Relaxed structures: amorphous Ge37Se50Te13

A learned potential made each cell by melting and quenching, and DFT then relaxed it at 0 K.

A cell of the glass, with its volume free (Ge37Se50Te13), relaxed in r2SCAN+rVV10:
100
Lattice="14.4533 0 0 0 14.4533 0 0 0 14.4533" pbc="T T T"
Ge 9.541 2.502 0.076
Se 11.778 3.43 0.139
Ge 6.113 3.782 0.482
Se 10.661 7.057 0.493
Se 5.585 1.478 0.667
Se 0.532 5.363 0.713
Ge 2.916 5.373 1.036
Se 0.602 1.323 1.061
Se 6.724 9.615 1.218
Se 3.488 7.65 1.311
Ge 13.988 13.634 1.313
Te 10.772 11.161 1.705
Se 8.17 13.113 1.727
Ge 12.91 2.083 1.782
Se 11.829 14.402 2.02
Ge 11.298 8.686 2.054
Ge 7.203 0.751 2.263
Se 6.703 5.173 2.333
Se 9.036 2.254 2.374
Ge 10.094 5.605 2.416
Se 13.66 8.794 2.434
Ge 6.573 11.546 2.536
Se 4.439 12.608 2.566
Ge 0.04 6.602 2.743
Se 0.613 12.262 2.931
Se 3.039 4.026 2.992
Ge 7.041 8.417 3.382
Ge 4.988 4.964 3.972
Te 12.472 5.606 4.069
Te 9.782 7.879 4.071
Te 13.323 2.993 4.227
Ge 10.049 11.009 4.388
Se 6.467 1.094 4.459
Ge 10.955 0.787 4.602
Ge 1.76 6.933 4.622
Te 4.367 7.444 4.615
Ge 4.746 13.88 4.557
Se 2.757 0.753 4.651
Se 7.01 10.586 4.666
Ge 14.069 12.686 5.11
Se 1.291 9.171 5.413
Se 9.506 13.258 5.377
Se 9.4 4.561 5.746
Se 13.088 0.251 5.786
Te 12.484 10.735 5.761
Se 5.449 4.027 6.028
Ge 10.566 2.578 6.609
Se 1.335 5.775 6.727
Te 5.299 12.451 6.683
Ge 2.238 0.236 6.903
Se 7.152 7.503 6.948
Se 1.238 12.51 6.897
Ge 4.866 6.203 7.192
Ge 10.98 12.48 7.368
Se 0.849 2.072 7.527
Ge 1.36 8.038 7.492
Ge 8.819 5.88 7.655
Se 9.261 10.591 7.814
Se 12.292 3.758 7.885
Te 4.591 0.307 8.123
Se 9.29 1.27 8.193
Se 13.63 8.465 8.417
Se 3.265 9.023 8.493
Se 7.386 4.54 9.039
Ge 7.273 8.361 9.514
Se 5.889 10.465 9.487
Te 10.308 7.064 9.728
Ge 1.435 2.227 9.806
Ge 12.97 6.365 9.818
Ge 10.2 9.779 9.805
Ge 8.712 2.791 9.87
Ge 12.333 2.657 9.978
Se 3.61 3.036 10.133
Se 8.727 13.129 10.143
Se 12.454 0.346 10.247
Se 12.038 11.266 10.169
Se 5.661 6.735 10.446
Ge 13.71 9.666 10.59
Se 1.187 10.919 10.575
Ge 3.787 8.102 10.688
Se 1.517 0.075 10.82
Ge 4.042 0.744 11.012
Se 14.331 3.612 10.987
Ge 7.311 11.464 11.102
Se 6.867 1.916 11.185
Se 10.503 3.636 11.221
Te 1.923 6.699 11.833
Ge 7.905 14.402 11.976
Te 8.883 9.655 12.091
Te 12.718 7.885 12.168
Ge 13.842 0.761 12.311
Se 4.257 9.664 12.444
Se 6.258 12.841 12.748
Ge 1.664 11.787 12.857
Se 9.749 0.397 13.417
Te 13.476 12.644 13.373
Se 8.144 4.249 13.683
Se 4.217 4.533 13.658
Ge 2.594 8.46 13.669
Se 0.912 9.93 14.289

A cell of the glass, with its volume free (Ge37Se50Te13), relaxed in r2SCAN+rVV10:
100
Lattice="14.4498 0 0 0 14.4498 0 0 0 14.4498" pbc="T T T"
Se 3.28 13.509 0.014
Se 10.261 2.895 0.114
Ge 7.721 8.113 0.056
Se 2.851 6.39 0.57
Ge 9.432 4.861 1.125
Se 14.13 13.391 1.071
Ge 12.804 1 1.232
Se 10.824 13.918 1.236
Te 6.804 0.924 1.535
Ge 1.68 14.44 1.579
Ge 9.442 1.284 1.685
Se 1.601 2.364 1.66
Se 11.194 6.385 1.699
Te 2.292 9.852 1.771
Ge 3.614 12.081 1.895
Se 5.873 11.394 2.054
Se 7.648 7.985 2.444
Se 11.158 9.824 3.046
Se 8.183 4.36 3.082
Ge 9.939 7.783 3.134
Ge 6.745 13.333 3.142
Se 8.858 12.442 3.644
Se 2.678 13.506 3.558
Ge 9.64 2.605 3.752
Ge 12.735 1.099 3.87
Ge 1.58 2.561 4.02
Ge 1.238 10.104 4.136
Te 3.542 7.089 4.209
Se 13.98 11.722 4.409
Se 11.759 3.27 4.536
Se 0.689 4.694 4.574
Se 14.421 8.175 4.754
Se 3.796 2.854 4.859
Ge 12.665 9.802 4.917
Se 0.378 0.888 5.132
Te 6.85 9.735 5.193
Se 5.553 13.56 5.236
Se 9.911 6.825 5.329
Se 8.322 1.568 5.436
Ge 9.496 13.969 5.366
Ge 2.837 4.927 5.541
Se 11.817 13.896 5.495
Se 2.887 10.798 5.751
Ge 4.289 8.919 5.881
Se 6.53 5.781 6.314
Ge 8.011 7.658 6.515
Ge 6.815 12.067 6.564
Te 11.373 9.965 7.161
Se 8.887 12.811 7.355
Se 12.578 5.987 7.64
Se 2.929 4.968 7.925
Ge 4.96 6.188 8.073
Te 2.264 14.074 8.12
Se 4.473 8.496 8.209
Se 6.029 1.421 8.31
Te 0.133 2.899 8.339
Se 8.835 4.355 8.284
Se 0.629 8.93 8.373
Se 10.567 1.151 8.545
Ge 12.799 8.175 8.465
Te 5.43 11.64 8.678
Se 8.545 8.148 8.783
Ge 4.724 14.114 9.126
Se 13.33 12.371 9.278
Ge 13.763 5.111 9.666
Ge 8.067 6.016 9.796
Ge 9.908 2.986 9.863
Ge 12.786 1.344 10.043
Ge 2.135 1.97 10.036
Ge 0.98 13.095 10.226
Se 5.754 5.72 10.277
Se 9.95 11.185 10.338
Ge 9.111 14.356 10.506
Ge 5.873 2.362 10.655
Se 11.896 8.02 10.685
Ge 1.004 9.357 10.659
Se 11.872 3.622 11.039
Se 2.241 11.319 11.224
Ge 11.864 12.375 11.191
Se 4.8 0.035 11.481
Se 8.339 2.178 11.518
Se 2.392 7.586 11.475
Te 6.272 10.046 11.463
Se 0.873 0.481 11.687
Se 9.308 5.932 11.814
Ge 13.423 9.245 12.006
Se 11.166 14.448 12.031
Ge 8.62 10.995 12.33
Te 2.539 3.213 12.753
Ge 4.069 5.541 12.995
Ge 5.636 12.469 12.988
Se 12.765 11.274 13.051
Te 0.104 4.431 13.151
Se 8.05 13.068 13.284
Ge 1.179 6.786 13.406
Ge 7.956 5.777 13.821
Te 5.314 8.778 13.767
Se 9.591 9.438 13.848
Se 13.849 8.177 14.086
Te 6.01 4.153 14.197

A cell of the glass, with its volume free (Ge37Se50Te13), relaxed in r2SCAN+rVV10:
100
Lattice="14.435 0 0 0 14.435 0 0 0 14.435" pbc="T T T"
Ge 5.443 13.677 0.159
Te 1.852 3.047 0.556
Se 13.623 11.293 0.608
Ge 11.489 12.387 0.578
Se 7.589 0.088 0.774
Se 9.573 3.19 0.836
Ge 1.471 8.336 0.918
Se 2.425 10.533 0.981
Te 5.65 3.461 1.123
Se 3.625 13.986 1.669
Se 13.834 0.301 1.875
Te 3.252 6.686 1.888
Ge 8.777 11.186 2.276
Ge 8.279 4.762 2.431
Se 14.091 7.788 2.385
Se 7.559 8.238 2.596
Se 13.348 3.948 2.693
Ge 6.119 1.419 2.777
Te 10.463 13.455 2.819
Ge 0.711 2.17 2.879
Se 10.613 6.003 2.965
Se 10.894 9.912 3.127
Ge 1.491 7.055 3.775
Ge 9.62 7.91 3.793
Se 8.306 2.608 3.98
Se 4.706 10.284 4.075
Se 4.405 3.04 4.335
Ge 6.052 8.329 4.478
Ge 11.348 11.782 4.732
Se 13.574 12.43 4.655
Ge 13.556 4.271 4.981
Se 1.317 9.27 4.975
Ge 4.723 6.308 5.208
Se 1.31 5.271 5.393
Te 7.44 11.947 5.442
Se 2.963 13.991 5.444
Ge 6.568 3.117 5.513
Ge 3.437 9.692 6.007
Se 9.553 8.205 6.139
Ge 7.51 9.427 6.112
Ge 3.946 1.568 6.166
Se 13.375 2.258 6.25
Se 11.972 5.582 6.285
Ge 14.078 7.641 6.415
Se 9.996 0.185 6.61
Ge 0.309 11.427 6.594
Ge 9.714 12.272 6.598
Te 6.816 5.378 6.689
Se 6.183 1.242 6.936
Se 3.992 7.698 7.144
Te 12.577 9.91 7.165
Se 2.477 2.787 7.581
Ge 12.136 3.663 7.719
Ge 2.571 13.245 7.692
Se 3.666 11.113 7.878
Se 9.828 3.187 8.085
Se 0.325 13.238 8.301
Se 6.844 9.205 8.366
Se 10.27 11.455 8.798
Ge 10.027 0.908 8.859
Te 0.649 7.64 8.931
Ge 4.587 5.391 9.1
Se 3.933 14.16 9.409
Ge 3.435 2.03 9.598
Ge 12.907 8.86 9.578
Ge 8.131 10.766 9.566
Se 6.829 12.767 9.647
Se 13.314 4.216 9.692
Se 12.176 0.626 9.857
Te 10.871 7.184 9.865
Se 5.461 3.198 10.129
Se 6.253 6.66 10.455
Te 8.299 0.099 10.693
Ge 12.154 2.673 11.1
Se 2.825 6.002 11.223
Se 12.901 10.668 11.188
Te 3.632 10.136 11.287
Se 2.107 2.662 11.392
Se 9.876 3.321 11.495
Ge 4.48 7.668 11.602
Se 8.061 9.791 11.765
Ge 9.588 7.979 11.948
Ge 4.077 4.001 12.243
Se 4.572 0.504 12.782
Se 1.007 13.884 12.977
Se 13.525 2.815 13.076
Se 8.39 6.231 13.138
Se 0.627 8.085 13.113
Ge 13.279 9.674 13.316
Se 11.528 14.043 13.332
Ge 10.169 4.655 13.456
Te 12.478 5.793 13.638
Ge 4.153 10.084 13.824
Ge 7.454 2.314 13.921
Se 5.096 7.871 13.929
Ge 13.598 0.571 13.993
Te 11.142 8.275 14.133
Ge 2.624 0.705 14.191
Se 9.714 11.071 14.273
Se 6.064 11.404 14.372

A cell of the glass, with its volume free (Ge37Se50Te13), relaxed in r2SCAN+rVV10:
100
Lattice="14.4328 0 0 0 14.4328 0 0 0 14.4328" pbc="T T T"
Ge 11.472 3.69 0.04
Se 3.566 5.191 0.102
Ge 0.119 3.193 0.224
Se 0.141 7.015 0.279
Ge 8.007 3.145 0.614
Se 5.938 1.906 0.661
Se 10.909 5.887 0.776
Se 13.362 10.571 1.028
Ge 1.413 5.165 1.199
Ge 4.524 3.641 1.637
Se 12.774 2.584 1.694
Se 9.857 9.606 1.801
Ge 0.019 8.655 1.996
Se 0.15 14.175 2.224
Se 2.802 2.287 2.582
Ge 1.324 11.925 2.576
Se 2.202 9.163 2.708
Se 8.985 2.855 2.752
Ge 11.849 10.291 2.863
Se 5.837 5.006 3.054
Se 7.957 12.544 3.307
Se 6.353 9.063 3.351
Te 4.035 12.667 3.473
Te 1.772 5.986 3.68
Ge 8.684 8.884 3.744
Te 9.297 6.386 3.907
Se 12.972 8.416 3.894
Se 11.659 12.406 3.974
Ge 7.056 3.223 4.099
Se 5.895 1.165 4.241
Ge 6.123 11.298 4.206
Ge 2.291 3.606 4.513
Ge 9.541 12.063 4.996
Te 0.099 2.355 5.06
Ge 1.366 9.424 5.124
Se 0.584 11.749 5.128
Se 9.508 9.823 5.771
Ge 2.96 12.161 6.044
Ge 4.706 1.723 6.225
Se 4.003 4.033 6.159
Ge 8.338 5.931 6.245
Se 7.818 3.618 6.293
Se 11.256 3.622 6.311
Te 3.793 9.393 6.415
Se 8.717 13.732 6.521
Se 2.799 0.498 6.739
Ge 13.583 4.092 6.71
Te 5.922 11.206 6.78
Se 6.504 7.237 6.98
Te 12.684 14.3 7.095
Te 14.242 6.522 7.259
Ge 11.634 2.039 8.034
Se 6.137 1.27 8.054
Se 9.697 6.113 8.198
Ge 2.111 4.69 8.761
Ge 9.459 13.788 8.823
Se 13.624 3.135 9.003
Se 3.68 6.628 8.953
Ge 7.802 7.323 8.976
Ge 3.831 0.264 9.169
Ge 5.707 3.541 9.175
Te 0.609 9.362 9.258
Se 8.1 9.69 9.337
Te 11.855 12.761 9.306
Se 9.771 1.685 9.413
Te 0.983 13.546 9.566
Ge 13.2 5.71 9.763
Se 4.08 11.505 9.845
Se 7.445 13.161 9.946
Se 3.444 2.731 10.048
Se 11.486 8.642 10.096
Ge 2.126 7.628 10.414
Ge 1.855 11.359 10.65
Se 6.532 6.43 10.812
Se 1.023 5.552 10.992
Ge 5.247 9.675 11.009
Ge 13.401 0.18 11.054
Se 7.075 2.667 11.228
Ge 9.594 9.499 11.173
Se 10.224 5.027 11.402
Ge 7.895 4.821 11.898
Se 10.259 11.613 12.042
Se 4.62 0.056 12.06
Te 12.793 8.076 12.218
Ge 8.029 12.474 12.163
Ge 4.728 2.453 12.488
Te 3.154 8.716 12.635
Se 13.142 3.832 12.802
Ge 1.082 10.595 12.924
Ge 10.68 6.751 13.014
Se 6.336 10.975 12.962
Se 8.847 8.266 13.057
Se 13.302 13.185 13.067
Se 1.617 1.619 13.611
Se 9.744 2.2 13.744
Se 7.972 13.938 13.941
Ge 5.481 13.319 14.084
Se 7.324 5.265 14.184
Se 2.419 12.281 14.222
Ge 0.698 13.964 14.394

A cell of the glass, with its volume free (Ge37Se50Te13), relaxed in r2SCAN+rVV10:
100
Lattice="14.4781 0 0 0 14.4781 0 0 0 14.4781" pbc="T T T"
Se 12.204 6.865 0.23
Se 9.344 13.763 0.218
Ge 12.136 9.227 0.374
Se 13.218 12.745 0.476
Te 3.367 10.841 0.58
Se 5.54 1.047 0.739
Se 1.85 1.015 0.777
Ge 7.201 2.687 1.095
Se 12.171 1.771 1.28
Te 5.937 11.491 1.33
Ge 11.387 14.002 1.399
Se 6.202 4.897 1.578
Ge 6.274 8.929 1.661
Ge 3.89 3.537 1.775
Ge 9.682 10.13 1.982
Ge 1.114 6.532 2.214
Te 9.846 4.684 2.282
Se 8.373 8.219 2.526
Se 11.917 9.692 2.695
Se 8.831 2.433 2.79
Te 13.481 5.187 2.814
Ge 3.12 9.649 2.918
Ge 0.493 1.159 2.987
Se 0.936 8.702 3.158
Se 4.793 7.989 3.284
Ge 2.113 12.876 3.336
Se 2.724 5.21 3.491
Se 10.838 13.621 3.67
Ge 9.261 11.824 3.822
Te 5.057 2.28 3.865
Ge 0.824 3.619 3.892
Se 14.247 12.422 4.262
Se 3.454 11.217 4.653
Se 7.355 12.898 4.79
Se 2.19 0.457 4.954
Se 12.869 1.211 5.219
Se 10.456 10.473 5.444
Te 4.879 4.168 5.911
Se 11.364 4.592 5.851
Ge 0.121 14.1 5.867
Te 8.305 6.844 6.055
Ge 0.214 6.975 6.051
Se 0.794 4.052 6.342
Te 13.705 9.887 6.279
Ge 13.087 3.129 6.597
Se 8.576 2.354 6.9
Te 2.678 7.827 7.013
Ge 9.141 9.142 6.963
Ge 7.749 12.383 7.091
Se 7.046 10.143 7.374
Ge 1.544 10.107 7.606
Ge 3.501 11.772 7.556
Ge 6.722 3.615 7.669
Ge 10.327 3.708 7.83
Se 9.943 12.95 7.842
Se 2.93 1.522 7.924
Se 13.42 6.414 8.184
Se 14.441 13.724 8.212
Se 6.268 13.796 8.312
Ge 7.649 5.8 8.364
Ge 12.916 8.685 8.447
Se 12.215 2.556 8.738
Ge 2.381 13.775 8.68
Se 3.333 4.923 9.114
Te 10.483 9.162 9.232
Se 9.6 5.137 9.556
Se 6.239 2.517 9.749
Ge 3.877 2.698 9.736
Se 6.39 7.358 9.655
Ge 1.271 7.178 9.894
Te 4.07 10.561 9.949
Te 0.29 9.804 10.003
Ge 5.959 12.281 10.147
Ge 9.47 13.021 10.157
Ge 4.585 6.19 10.715
Se 8.769 0.659 11.009
Se 7.972 11.358 10.974
Ge 2.746 14.006 11.221
Se 13.932 6.273 11.426
Se 11.457 12.779 11.416
Se 3.155 7.788 11.589
Te 2.942 2.051 12.147
Se 4.981 13.437 12.097
Se 13.911 1.269 12.239
Se 5.283 4.692 12.455
Se 1.342 12.651 12.558
Ge 10.358 0.041 12.671
Ge 5.666 1.4 12.67
Se 11.689 4.099 12.778
Ge 11.936 1.836 13.382
Se 8.795 6.568 13.358
Se 8.311 2.827 13.49
Ge 14.25 7.246 13.475
Se 14.12 9.657 13.638
Ge 6.537 6.074 13.913
Ge 0.281 14.304 13.944
Se 5.54 8.186 13.969
Ge 9.781 4.556 14.127
Se 10.137 10.291 14.114
Se 1.82 6.468 14.459

A cell of the glass, with its volume free (Ge37Se50Te13), relaxed in r2SCAN+rVV10:
100
Lattice="14.4114 0 0 0 14.4114 0 0 0 14.4114" pbc="T T T"
Se 8.317 6.132 0.296
Ge 13.317 5.239 0.367
Te 8.178 13.58 0.47
Se 0.262 3.262 0.609
Se 13.876 10.198 0.638
Se 4.383 5.523 0.672
Ge 10.188 4.808 0.823
Se 1.311 13.774 0.895
Se 12.173 13.695 0.991
Ge 3.677 14.187 1.025
Ge 6.571 4.639 1.051
Ge 1.691 10.951 1.497
Se 9.826 2.609 1.648
Se 5.936 8.636 1.995
Ge 12.809 11.659 2.121
Se 4.664 12.241 2.1
Se 11.884 5.911 2.156
Te 3.787 1.991 2.349
Ge 4.306 7.051 2.505
Se 2.068 7.947 2.651
Se 10.63 11.107 2.926
Ge 6.481 1.774 3.094
Se 6.904 4.241 3.323
Ge 1.224 14.042 3.339
Ge 7.455 9.581 3.727
Se 13.873 1.257 3.769
Se 0.033 11.935 3.848
Te 9.314 7.428 4.122
Te 7.377 12.715 4.07
Se 4.266 5.804 4.545
Ge 3.608 0.007 4.637
Ge 10.923 9.479 4.623
Se 13.193 8.782 4.697
Ge 2.239 7.006 4.854
Te 11.077 3.811 4.97
Se 10.679 0.065 5.143
Se 0.482 5.488 5.393
Te 6.118 1.369 5.748
Se 6.237 9.32 5.865
Ge 9.216 12.75 5.948
Ge 14.363 0.705 6.025
Ge 6.067 11.665 6.13
Se 3.695 12.017 6.126
Ge 13.208 6.963 6.264
Se 2.292 1.291 6.382
Se 2.48 8.755 6.463
Se 10.193 10.613 6.605
Te 13.668 12.571 6.592
Ge 11.058 1.867 6.694
Ge 5.202 3.692 6.676
Te 7.837 4.821 6.732
Ge 11.042 5.842 6.662
Ge 8.958 7.346 6.836
Se 13.272 2.048 7.625
Ge 2.338 13.31 7.847
Te 7.531 12.959 7.958
Ge 1.647 7.44 8.219
Se 2.348 5.131 8.336
Se 9.529 1.663 8.516
Se 13.754 7.782 8.464
Se 5.932 6.888 8.684
Ge 9.218 4.007 8.821
Se 11.374 4.985 8.903
Se 5.16 2.859 8.998
Se 12.857 13.154 9.016
Se 1.746 10.935 9.189
Se 5.457 10.556 9.549
Se 3.909 14.057 9.678
Ge 5.986 4.831 9.935
Te 9.222 9.471 10.213
Ge 1.569 0.614 10.331
Ge 5.14 8.393 10.349
Ge 14.26 11.79 10.321
Se 2.546 8.169 10.428
Ge 2.738 5.732 10.606
Ge 7.515 11.519 10.675
Se 8.133 4.495 10.874
Ge 3.206 12.048 11.106
Se 13.215 9.883 11.285
Se 13.278 1.893 11.462
Te 0.274 5.391 11.566
Ge 11 10.684 11.637
Se 10.845 13.079 11.64
Se 4.628 5.142 11.896
Se 0.946 13.132 11.978
Se 2.653 2.011 12.135
Se 9.783 1.717 12.229
Se 5.697 8.042 12.647
Ge 0.593 2.896 12.683
Se 11.553 4.681 13.203
Se 4.523 13.692 13.243
Te 6.827 10.265 13.268
Ge 11.882 2.006 13.53
Te 0.396 7.1 13.725
Se 2.778 10.171 13.745
Se 6.425 2.693 14.049
Se 10.464 10.353 13.955
Ge 10.486 12.724 13.989
Ge 8.569 1.669 14.231
Ge 4.671 11.473 14.211
